Relaxed point defects in AlBN2 (Pna21)

Each is one defect in a periodic cell, named by the atoms that it adds and removes. Nearby atoms may have rearranged, and its site needn't be the most stable one. Unless it was free, the lattice is the bulk crystal's, which may come from another functional.

One interstitial H atom (Al16B16HN32, net moment 1 μB), relaxed in r2SCAN with the lattice free:
65
Lattice="4.8772 -5.7177 4.5632 4.8611 -5.7472 -4.5833 19.5317 -11.4182 -0.0029" pbc="T T T"
N 14.901 -10.886 -2.995
N 5.094 -5.188 -3.025
N 17.614 -12.318 -2.756
N 7.863 -6.622 -2.774
Al 19.06 -15.019 -2.369
Al 11.742 -10.742 -2.381
Al 9.283 -9.31 -2.364
B 24.029 -17.891 -2.304
Al 21.492 -16.464 -2.345
B 16.743 -13.61 -2.313
B 14.304 -12.169 -2.309
B 6.972 -7.908 -2.311
N 24.063 -17.774 -0.721
N 16.817 -13.727 -0.73
N 14.397 -12.026 -0.72
N 19.298 -11.955 -0.745
N 7.053 -8.057 -0.72
N 11.933 -8.028 -0.694
N 9.503 -6.284 -0.706
N 2.183 -2.301 -0.712
N 6.61 -5.107 -0.571
N 21.422 -16.31 -0.461
N 19.071 -15.157 -0.494
N 11.679 -10.591 -0.475
N 9.219 -9.451 -0.474
N 4.337 -3.748 -0.461
N 16.575 -10.584 -0.447
N 14.129 -9.442 -0.432
Al 24.852 -19.331 -0.071
Al 22.366 -17.891 -0.065
Al 15.099 -13.641 -0.068
Al 12.663 -12.177 -0.1
B 10.074 -10.743 -0.052
Al 10.209 -7.895 -0.056
Al 7.781 -6.482 -0.062
B 27.174 -20.745 -0.032
B 19.868 -16.459 -0.021
B 22.295 -15.006 -0.02
Al 19.978 -13.552 -0.04
Al 17.589 -12.147 -0.033
B 14.999 -10.746 -0.008
B 12.545 -9.299 -0.013
B 5.133 -5.098 -0.046
B 17.865 -14.445 0.151
N 27.094 -20.584 1.564
N 22.221 -14.866 1.572
N 17.394 -14.828 1.577
N 14.907 -10.885 1.576
N 12.456 -9.164 1.588
N 5.135 -5.167 1.551
N 24.933 -19.159 1.809
N 15.175 -13.466 1.822
N 20.081 -13.425 1.848
N 10.299 -7.725 1.835
N 7.857 -6.573 1.824
N 17.597 -12.28 1.857
Al 11.715 -10.801 2.123
B 24.079 -17.858 2.25
Al 21.515 -16.474 2.23
Al 9.291 -9.296 2.221
Al 19.109 -14.998 2.265
B 16.746 -13.576 2.292
B 14.305 -12.164 2.257
B 6.965 -7.886 2.264
H 11.914 -9.947 4.248
